Relaxed structures from a DFT study of these cases:
- an O vacancy near the interface of amorphous HfO2 on amorphous In2O3
- an O vacancy with added F near the interface of amorphous HfO2 on amorphous In2O3

They can include metastable forms and reference structures, such as a clean host or a free molecule. Learned potentials proposed many of the starting structures, and made any amorphous part.

A periodic cell (FHf40In52O158, net moment 1 μB), relaxed in r2SCAN:
251
Lattice="11 0 0 0 11 0 0 0 26.2338" pbc="T T T"
O 10.884 9.482 0.022
Hf 7.72 8.145 0.197
Hf 5.551 5.488 0.315
O 9.53 7.178 0.313
O 5.851 9.486 0.272
O 10.957 4.549 0.438
In 1.824 5.623 0.5
In 9.81 0.211 0.582
O 1.082 0.786 0.556
O 3.862 6.447 0.605
O 7.742 0.864 0.729
O 2.701 3.638 0.996
O 2.716 9.555 1.208
In 0.747 2.81 1.262
In 5.76 0.35 1.39
In 4.387 8.305 1.421
O 3.792 1.237 1.602
O 6.475 7.242 1.676
O 8.641 9.367 1.679
O 9.902 1.954 1.857
In 10.642 8.377 1.903
In 7.939 2.88 2.021
O 5.571 4.616 2.105
O 1.456 7.208 2.106
In 2.129 0.156 2.456
O 6.116 2.024 2.638
In 4.19 3.061 2.686
O 1.078 5.07 2.862
O 8.249 4.751 3.002
O 0.205 10.206 3.079
O 1.388 2.042 3.213
O 5.609 10.17 3.233
In 7.46 9.166 3.34
In 6.497 5.944 3.445
O 4.259 7.536 3.424
In 10.128 5.391 3.577
O 10.021 7.5 3.747
In 10.305 1.448 3.876
In 2.451 6.477 3.872
O 8.271 2.031 4.09
O 3.504 4.515 4.169
O 7.168 7.566 4.522
O 2.67 10.594 4.502
In 6.349 0.968 4.565
O 4.352 2.014 4.641
O 10.47 3.484 4.605
In 1.582 3.649 4.64
In 4.243 9.094 4.871
O 7.889 10.447 4.924
In 0.793 9.623 5.058
O 2.245 8.083 5.31
O 6.429 5.01 5.408
In 8.308 3.604 5.503
O 1.309 5.598 5.593
O 10.703 0.506 5.67
O 9.268 5.499 5.665
In 8.963 7.529 5.672
In 4.809 3.722 5.817
In 3.198 0.895 6.135
O 6.696 2.393 6.218
O 5.095 10.709 6.167
O 1.814 2.57 6.405
O 10.36 8.918 6.47
O 4.625 7.93 6.646
In 8.983 10.579 6.65
In 10.779 4.97 7.048
In 2.648 6.753 7.033
In 6.031 6.345 7.146
O 4.197 5.208 7.229
O 7.588 7.892 7.203
O 9.638 3.122 7.357
In 0.33 1.593 7.524
O 4.203 2.351 7.457
O 1.873 10.9 7.583
In 5.992 1.365 7.869
In 5.725 9.329 7.908
O 1.599 5.045 8.148
O 7.397 10.767 8.068
O 10.104 6.503 8.308
O 10.114 0.115 8.383
In 2.97 3.611 8.559
O 7.295 5.142 8.58
O 1.702 7.715 8.595
In 0.352 9.268 8.584
O 4.69 10.953 8.998
In 8.274 7.163 9.1
O 5.933 7.62 9.114
O 1.505 2.161 9.345
In 8.686 3.476 9.307
In 2.646 0.334 9.595
O 6.618 2.382 9.59
In 0.722 6.063 9.736
O 9.549 8.868 9.694
O 10.469 4.327 9.883
In 8.61 10.806 9.992
O 4.048 4.192 10.189
In 6.038 4.489 10.172
O 1.336 9.977 10.434
O 9.314 1.808 10.604
O 6.658 9.991 10.813
In 5.567 0.805 10.861
In 0.338 2.882 11.077
O 7.915 7.298 11.188
O 3.552 7.42 11.247
In 5.664 7.99 11.172
O 3.589 1.127 11.324
O 7.844 4.268 11.275
O 1.651 4.746 11.503
O 0.444 7.158 11.454
O 5.731 5.888 11.736
In 9.675 8.275 11.822
In 1.986 8.604 11.87
In 3.648 5.413 11.974
O 9.025 10.296 12.047
In 8.272 2.591 12.415
O 6.731 1.186 12.482
O 0.95 1.6 12.727
In 7.667 5.848 12.748
O 10.22 3.692 12.841
In 3.029 2.226 13.034
In 0.228 5.512 12.961
O 4.435 3.698 13.113
O 5.817 8.673 13.184
In 7.183 10.252 13.216
O 0.204 9.05 13.284
O 9.493 6.786 13.408
In 10.463 10.985 13.354
O 3.114 9.076 13.553
O 9.266 1.587 13.999
O 7.195 3.493 14.148
O 1.585 3.96 14.208
O 3.972 6.092 14.166
O 3.648 1.01 14.589
Hf 0.12 2.669 14.596
O 6.711 6.018 14.58
O 8.737 9.316 14.633
Hf 4.518 8.107 14.73
Hf 5.386 4.321 14.806
O 0.777 6.445 14.755
In 2.24 10.434 14.837
O 6.885 0.361 15.124
O 0.502 0.564 15.131
Hf 10.431 8.033 15.124
Hf 2.429 5.516 15.54
Hf 7.932 2.216 15.603
O 9.68 3.648 15.642
O 1.192 8.836 15.721
O 6.194 8.432 15.829
O 3.583 3.862 15.925
O 3.869 9.761 16.074
Hf 4.921 0.633 16.191
O 5.892 2.616 16.239
O 9.229 6.534 16.279
O 3.336 7.199 16.339
Hf 7.15 6.827 16.445
Hf 8.061 10.069 16.458
O 9.129 0.817 16.551
O 0.894 2.475 16.585
O 5.691 5.364 16.709
O 10.011 9.328 16.849
Hf 9.403 4.73 17.307
Hf 0.077 0.809 17.403
O 1.753 5.071 17.39
Hf 2.245 8.522 17.401
O 8.027 3.238 17.453
O 6.256 10.73 17.463
O 3.651 1.185 17.608
Hf 2.559 3.129 17.665
O 7.812 8.367 17.774
O 1.494 10.415 17.882
Hf 6.235 3.991 18.004
O 7.649 5.614 18.244
O 0.654 7.483 18.168
O 4.391 3.457 18.565
O 10.618 4.446 18.804
Hf 9.869 8.581 18.76
O 8.492 10.376 18.819
O 10.007 1.647 18.943
O 1.487 1.671 18.933
Hf 6.57 9.685 19.123
O 3.191 9.011 19.187
Hf 2.918 0.14 19.364
Hf 1.201 5.808 19.407
O 5.84 7.848 19.409
O 3.17 6.213 19.626
O 2.114 3.879 19.665
O 9.107 7.126 19.892
O 4.958 10.759 19.859
O 6.147 4.469 20.077
Hf 0.237 2.884 20.194
Hf 7.158 6.396 20.21
O 10.471 9.747 20.241
Hf 9.021 0.595 20.407
Hf 4.078 3.697 20.536
Hf 4.036 7.645 20.53
O 7.229 1.764 20.584
O 0.59 7.368 20.732
O 3.659 1.714 20.778
F 0.012 0.917 21.095
O 7.135 10.209 21.062
O 0.272 4.913 21.216
O 2.094 10.632 21.219
O 8.396 5.176 21.345
O 9.476 2.666 21.352
Hf 5.621 0.786 21.484
O 5.499 6.622 21.541
Hf 0.87 9.082 21.732
Hf 7.493 3.468 21.812
Hf 9.907 6.538 21.849
O 3.216 4.734 22.042
O 7.817 7.604 21.982
O 1.218 2.615 22.066
O 5.385 2.854 22.125
O 2.836 8.013 22.101
O 9.165 0.151 22.425
O 10.032 8.528 22.67
O 4.301 10.942 22.742
Hf 2.497 1.061 22.803
Hf 8.021 9.549 22.883
Hf 1.319 4.465 23.048
Hf 10.256 1.754 23.193
O 6.489 4.743 23.256
O 0.618 6.449 23.294
Hf 6.543 6.757 23.382
O 8.218 2.787 23.539
O 6.786 0.282 23.577
Hf 4.488 4.356 23.628
O 0.828 0.565 23.745
O 6.167 8.786 23.681
O 1.193 8.998 23.845
O 3.095 2.763 23.861
O 9.171 6.274 23.918
O 10.775 3.61 24.031
Hf 2.674 7.287 24.041
O 4.612 6.389 24.052
Hf 5.051 10.299 24.529
O 2.503 5.205 24.568
Hf 10.488 7.845 24.694
O 8.601 9.011 24.815
O 3.14 0.365 24.888
O 9.409 1.133 24.998
O 3.564 8.866 24.98
Hf 7.462 1.727 25.069
In 9.384 4.663 25.272
O 6.909 6.546 25.459
O 5.492 1.124 25.597
O 4.981 3.873 25.555
Hf 1.815 10.011 25.577
O 1.307 7.375 25.661
In 3.583 2.197 25.876
O 7.837 3.573 26.194

A periodic cell (FHf40In52O158, charge -1), relaxed in r2SCAN:
251
Lattice="11 0 0 0 11 0 0 0 26.2338" pbc="T T T"
O 10.902 9.514 0.012
Hf 7.741 8.166 0.203
Hf 5.571 5.505 0.314
O 9.551 7.18 0.271
O 5.868 9.491 0.267
O 10.997 4.597 0.399
In 9.876 0.27 0.595
O 1.097 0.845 0.572
In 1.813 5.722 0.56
O 3.891 6.479 0.563
O 7.768 0.878 0.746
O 2.738 3.691 1.007
O 2.814 9.666 1.139
In 5.758 0.36 1.39
In 0.78 2.934 1.412
In 4.372 8.313 1.435
O 3.8 1.276 1.609
O 6.513 7.24 1.676
O 8.68 9.348 1.679
O 9.931 2.006 1.885
In 10.715 8.34 1.895
In 7.947 2.865 2.028
O 5.587 4.629 2.1
O 1.482 7.241 2.097
In 2.138 0.157 2.45
O 6.114 2.034 2.644
In 4.2 3.084 2.692
O 1.012 4.748 2.903
O 8.248 4.696 3.094
O 0.21 10.195 3.077
O 5.628 10.163 3.222
O 1.385 1.955 3.295
In 7.482 9.149 3.324
O 4.261 7.495 3.412
In 6.487 5.945 3.456
In 10.16 5.346 3.62
O 10.006 7.463 3.744
In 2.366 6.438 3.784
In 10.306 1.414 3.902
O 8.264 1.957 4.077
O 3.503 4.512 4.18
O 7.141 7.57 4.529
O 2.687 10.552 4.505
In 6.348 0.934 4.56
O 4.352 1.992 4.646
In 1.575 3.603 4.665
O 10.429 3.412 4.763
In 4.239 9.04 4.86
O 7.888 10.397 4.944
In 0.798 9.583 5.039
O 2.24 8.039 5.285
O 6.409 5.002 5.417
In 8.293 3.582 5.457
O 1.265 5.585 5.564
O 10.718 0.463 5.692
O 9.23 5.489 5.679
In 8.95 7.519 5.657
In 4.799 3.704 5.815
In 3.205 0.863 6.131
O 6.701 2.376 6.207
O 5.103 10.679 6.168
O 1.838 2.549 6.443
O 10.37 8.884 6.473
O 4.616 7.903 6.647
In 8.995 10.547 6.657
In 10.751 4.926 7.018
In 2.618 6.716 6.99
In 6.018 6.325 7.147
O 4.174 5.184 7.236
O 7.582 7.879 7.202
O 9.637 3.087 7.42
In 0.326 1.579 7.529
O 4.217 2.325 7.465
O 1.885 10.881 7.598
In 6.009 1.35 7.864
In 5.73 9.312 7.885
O 1.567 5.006 8.13
O 7.408 10.751 8.077
O 10.085 6.453 8.307
O 10.125 0.089 8.394
In 2.965 3.593 8.54
O 7.28 5.132 8.589
O 1.697 7.681 8.574
In 0.371 9.254 8.574
O 4.705 10.934 9.004
In 8.271 7.147 9.093
O 5.933 7.618 9.115
In 8.694 3.475 9.325
O 1.504 2.146 9.358
In 2.658 0.325 9.594
O 6.621 2.365 9.596
In 0.708 6.047 9.716
O 9.562 8.843 9.689
O 10.451 4.34 9.965
In 8.624 10.79 9.991
O 4.038 4.175 10.182
In 6.03 4.467 10.171
O 1.351 9.958 10.429
O 9.321 1.794 10.618
O 6.671 9.981 10.835
In 5.576 0.794 10.856
In 0.346 2.863 11.087
O 7.918 7.287 11.185
In 5.67 7.981 11.168
O 3.598 1.111 11.33
O 7.831 4.25 11.284
O 3.56 7.413 11.251
O 0.456 7.141 11.445
O 1.665 4.724 11.519
O 5.731 5.876 11.732
In 9.685 8.259 11.811
In 1.991 8.592 11.869
In 3.65 5.404 11.968
O 9.037 10.282 12.045
In 8.277 2.578 12.419
O 6.729 1.181 12.487
O 0.956 1.586 12.739
In 7.669 5.839 12.743
O 10.224 3.679 12.86
In 3.034 2.222 13.028
In 0.231 5.5 12.95
O 4.444 3.691 13.114
O 5.822 8.66 13.184
In 7.186 10.243 13.205
O 0.211 9.035 13.282
O 9.498 6.778 13.403
In 10.454 10.964 13.376
O 3.12 9.074 13.552
O 9.268 1.576 14.005
O 7.202 3.49 14.153
O 1.591 3.951 14.216
O 3.98 6.088 14.165
O 3.653 1.009 14.588
Hf 0.126 2.661 14.598
O 6.718 6.016 14.579
O 8.75 9.322 14.627
O 0.783 6.44 14.744
Hf 4.523 8.102 14.728
Hf 5.391 4.319 14.806
In 2.246 10.434 14.835
O 6.891 0.357 15.123
O 0.506 0.555 15.138
Hf 10.441 8.025 15.121
Hf 2.433 5.512 15.536
Hf 7.937 2.212 15.607
O 9.686 3.638 15.649
O 1.201 8.832 15.717
O 6.201 8.431 15.825
O 3.593 3.863 15.925
O 3.875 9.76 16.072
Hf 4.926 0.634 16.19
O 5.896 2.613 16.239
O 9.235 6.53 16.271
O 3.341 7.197 16.336
Hf 7.157 6.828 16.445
Hf 8.069 10.069 16.456
O 9.136 0.816 16.554
O 0.904 2.471 16.585
O 5.697 5.366 16.708
O 10.019 9.323 16.841
Hf 9.406 4.729 17.307
Hf 0.086 0.812 17.41
O 1.753 5.069 17.382
Hf 2.256 8.525 17.4
O 8.029 3.237 17.457
O 6.263 10.734 17.46
O 3.658 1.188 17.605
Hf 2.566 3.132 17.668
O 7.821 8.371 17.766
O 1.502 10.418 17.879
Hf 6.24 3.995 18.007
O 7.657 5.617 18.24
O 0.662 7.486 18.155
O 4.398 3.458 18.563
O 10.623 4.454 18.8
Hf 9.883 8.588 18.76
O 8.502 10.382 18.812
O 1.495 1.677 18.934
O 10.015 1.659 18.941
Hf 6.579 9.695 19.123
O 3.201 9.025 19.181
Hf 2.928 0.147 19.37
Hf 1.205 5.816 19.405
O 5.846 7.857 19.392
O 3.171 6.234 19.601
O 2.123 3.889 19.658
O 9.107 7.141 19.883
O 4.969 10.765 19.863
O 6.148 4.481 20.073
Hf 0.246 2.896 20.2
Hf 7.162 6.409 20.21
O 10.484 9.768 20.227
Hf 9.027 0.609 20.406
Hf 4.089 3.699 20.539
Hf 4.045 7.653 20.521
O 7.235 1.779 20.575
O 0.587 7.382 20.713
O 3.667 1.721 20.774
F 0.019 0.933 21.095
O 7.151 10.226 21.054
O 0.283 4.927 21.207
O 2.1 10.65 21.216
O 9.48 2.681 21.347
O 8.404 5.186 21.332
Hf 5.634 0.796 21.494
O 5.508 6.642 21.529
Hf 0.881 9.094 21.722
Hf 7.497 3.48 21.81
Hf 9.911 6.55 21.846
O 3.224 4.749 22.024
O 7.821 7.62 21.968
O 1.227 2.635 22.063
O 5.391 2.863 22.122
O 2.835 8.024 22.078
O 9.172 0.169 22.42
O 10.036 8.548 22.651
O 4.305 10.954 22.737
Hf 2.506 1.083 22.812
Hf 8.028 9.567 22.882
Hf 1.326 4.484 23.056
Hf 10.255 1.778 23.2
O 6.49 4.764 23.236
O 0.618 6.471 23.28
Hf 6.56 6.776 23.384
O 8.208 2.787 23.53
O 6.788 0.304 23.565
Hf 4.486 4.387 23.63
O 6.176 8.807 23.666
O 0.833 0.6 23.755
O 1.201 9.037 23.817
O 3.088 2.798 23.861
O 9.165 6.299 23.894
O 10.755 3.646 24.004
O 4.625 6.418 24.029
Hf 2.683 7.313 24.031
Hf 5.061 10.318 24.532
O 2.519 5.24 24.551
Hf 10.499 7.882 24.68
O 8.608 9.029 24.805
O 3.151 0.407 24.869
O 3.574 8.901 24.939
O 9.413 1.146 24.997
Hf 7.472 1.75 25.085
In 9.406 4.722 25.291
O 5.001 3.89 25.542
O 6.924 6.563 25.452
O 5.505 1.14 25.604
O 1.324 7.428 25.628
Hf 1.827 10.05 25.571
In 3.566 2.23 25.89
O 7.863 3.592 26.197

A periodic cell (FHf40In52O158, charge -1), relaxed in HSE06:
251
Lattice="11 0 0 0 11 0 0 0 26.2338" pbc="T T T"
O 10.882 9.517 0.032
Hf 7.733 8.136 0.238
Hf 5.556 5.531 0.346
O 9.537 7.187 0.303
O 5.812 9.474 0.305
O 0.001 4.561 0.394
In 9.869 0.273 0.593
O 1.074 0.859 0.576
In 1.79 5.702 0.571
O 3.861 6.478 0.563
O 7.769 0.849 0.742
O 2.73 3.679 1.012
O 2.756 9.692 1.126
In 5.755 0.36 1.4
In 0.778 2.922 1.423
In 4.281 8.326 1.396
O 3.8 1.284 1.622
O 6.508 7.161 1.651
O 8.655 9.325 1.713
O 9.931 1.978 1.903
In 10.714 8.341 1.911
In 7.965 2.85 2.03
O 5.578 4.636 2.126
O 1.468 7.219 2.095
In 2.122 0.168 2.451
O 6.13 2.04 2.628
In 4.209 3.094 2.694
O 1.008 4.74 2.906
O 8.293 4.69 3.058
O 0.228 10.172 3.098
O 1.374 1.957 3.301
O 5.661 10.223 3.254
In 6.58 5.921 3.438
O 4.2 7.6 3.376
In 7.486 9.206 3.366
In 10.177 5.339 3.631
In 2.365 6.465 3.787
O 10.041 7.437 3.753
In 10.309 1.435 3.923
O 8.274 1.986 4.088
O 3.49 4.537 4.173
O 7.193 7.57 4.486
O 2.689 10.577 4.512
In 6.357 0.973 4.555
O 4.368 2.046 4.641
In 1.58 3.619 4.662
O 10.44 3.419 4.773
In 4.228 9.079 4.858
O 7.897 10.435 4.974
In 0.814 9.603 5.057
O 2.243 8.049 5.302
O 6.421 5.03 5.411
In 8.325 3.579 5.49
O 1.271 5.591 5.573
In 8.974 7.513 5.642
O 10.716 0.469 5.697
O 9.245 5.486 5.688
In 4.802 3.756 5.8
In 3.222 0.903 6.114
O 5.113 10.733 6.149
O 6.71 2.41 6.193
O 1.835 2.551 6.424
O 10.374 8.889 6.466
O 4.657 7.956 6.625
In 9.015 10.545 6.672
In 10.766 4.94 7.034
In 2.614 6.724 6.988
In 6.03 6.358 7.135
O 4.185 5.239 7.216
O 7.612 7.865 7.187
O 4.231 2.38 7.442
O 9.658 3.103 7.433
In 0.349 1.578 7.531
O 1.912 10.906 7.573
In 6.017 1.368 7.818
In 5.757 9.342 7.863
O 1.578 5.007 8.142
O 7.428 10.773 8.075
O 10.085 6.43 8.345
O 10.156 0.084 8.395
In 2.973 3.601 8.546
O 7.28 5.152 8.598
O 1.675 7.668 8.556
In 0.375 9.249 8.589
O 4.73 10.953 8.942
In 8.276 7.158 9.09
O 5.954 7.659 9.097
In 8.713 3.485 9.336
O 1.535 2.144 9.356
O 6.624 2.384 9.548
In 2.685 0.317 9.552
In 0.712 6.037 9.736
O 9.567 8.857 9.7
O 10.478 4.313 9.97
In 8.659 10.796 10.009
O 4.051 4.179 10.178
In 6.037 4.473 10.158
O 1.411 9.94 10.386
O 9.305 1.797 10.607
In 5.633 0.803 10.767
O 6.671 9.984 10.815
In 0.387 2.876 11.108
In 5.659 7.978 11.146
O 7.925 7.288 11.178
O 3.671 1.055 11.261
O 7.82 4.246 11.288
O 3.559 7.421 11.256
O 0.443 7.164 11.444
O 1.664 4.789 11.519
O 5.731 5.883 11.71
In 9.677 8.266 11.823
In 1.978 8.595 11.855
In 3.652 5.416 11.961
O 8.993 10.273 12.079
O 6.709 1.203 12.445
In 8.284 2.574 12.409
In 7.663 5.846 12.727
O 1.112 1.749 12.753
O 10.216 3.69 12.848
In 3.16 2.136 12.944
In 0.236 5.513 12.975
O 4.41 3.71 13.114
O 5.782 8.67 13.156
In 7.09 10.265 13.151
O 0.167 9.02 13.311
O 9.49 6.765 13.401
O 3.084 9.074 13.537
In 10.161 10.778 13.72
O 9.264 1.603 14
O 7.176 3.445 14.155
O 3.985 6.099 14.178
O 1.493 4.099 14.283
Hf 0.158 2.669 14.541
O 3.675 0.983 14.568
O 6.735 5.973 14.572
O 8.74 9.351 14.624
Hf 4.492 8.116 14.727
Hf 5.386 4.312 14.805
O 0.797 6.504 14.757
In 2.228 10.444 14.795
O 6.879 0.339 15.114
O 0.509 0.569 15.116
Hf 10.447 7.973 15.146
Hf 2.432 5.523 15.544
Hf 7.934 2.208 15.609
O 9.677 3.592 15.664
O 1.167 8.891 15.732
O 6.201 8.409 15.787
O 3.583 3.868 15.923
O 3.852 9.771 16.054
Hf 4.912 0.632 16.195
O 5.887 2.602 16.249
O 9.206 6.49 16.27
O 3.319 7.236 16.33
Hf 7.139 6.806 16.445
O 9.14 0.773 16.529
Hf 8.03 10.047 16.479
O 0.929 2.47 16.558
O 5.688 5.348 16.699
O 9.958 9.243 16.84
Hf 9.388 4.696 17.302
Hf 0.09 0.852 17.412
O 1.76 5.076 17.392
Hf 2.228 8.553 17.395
O 8.008 3.216 17.464
O 6.241 10.717 17.462
O 3.638 1.176 17.606
Hf 2.56 3.143 17.666
O 7.768 8.352 17.774
O 1.453 10.43 17.916
Hf 6.225 3.983 18.009
O 0.646 7.488 18.145
O 7.633 5.598 18.241
O 4.39 3.44 18.575
O 10.618 4.448 18.789
Hf 9.864 8.576 18.779
O 8.482 10.368 18.805
O 1.486 1.699 18.928
O 10.005 1.656 18.941
Hf 6.557 9.688 19.137
O 3.19 9.046 19.169
Hf 2.911 0.155 19.384
Hf 1.193 5.817 19.396
O 5.822 7.861 19.413
O 3.139 6.267 19.599
O 2.118 3.897 19.662
O 9.057 7.151 19.898
O 4.959 10.761 19.884
O 6.13 4.47 20.077
Hf 0.233 2.902 20.203
Hf 7.132 6.398 20.226
O 10.446 9.768 20.245
Hf 9.023 0.592 20.41
Hf 4.08 3.68 20.549
Hf 4.014 7.673 20.523
O 7.227 1.766 20.593
O 0.531 7.388 20.692
O 3.648 1.708 20.794
F 0.009 0.932 21.09
O 7.15 10.214 21.06
O 0.267 4.921 21.199
O 2.078 10.638 21.225
O 8.389 5.175 21.328
O 9.47 2.664 21.352
Hf 5.638 0.781 21.517
O 5.472 6.651 21.524
Hf 0.852 9.084 21.734
Hf 7.481 3.474 21.819
Hf 9.89 6.541 21.854
O 3.217 4.732 22.024
O 7.797 7.592 22.006
O 1.217 2.628 22.063
O 5.385 2.847 22.123
O 2.791 8.031 22.074
O 9.164 0.154 22.424
O 10.01 8.527 22.663
Hf 2.505 1.089 22.81
O 4.29 10.956 22.751
Hf 8.014 9.554 22.897
Hf 1.318 4.482 23.042
Hf 10.247 1.765 23.199
O 6.456 4.776 23.218
O 0.64 6.478 23.24
Hf 6.485 6.79 23.39
O 8.197 2.781 23.537
O 6.769 0.299 23.567
Hf 4.461 4.388 23.646
O 6.143 8.822 23.66
O 0.837 0.594 23.764
O 1.158 9.027 23.835
O 3.091 2.792 23.868
O 9.226 6.261 23.93
O 10.758 3.627 23.994
O 4.572 6.428 24.018
Hf 2.631 7.311 24.033
O 2.501 5.228 24.539
Hf 5.033 10.316 24.547
Hf 10.472 7.862 24.697
O 8.575 8.995 24.816
O 3.148 0.429 24.883
O 3.522 8.917 24.941
O 9.409 1.132 24.993
Hf 7.472 1.734 25.092
In 9.422 4.668 25.286
O 6.892 6.566 25.435
O 5.505 1.13 25.618
O 5.003 3.905 25.555
O 1.278 7.376 25.626
Hf 1.787 10.095 25.551
In 3.581 2.241 25.9
O 7.895 3.554 26.204
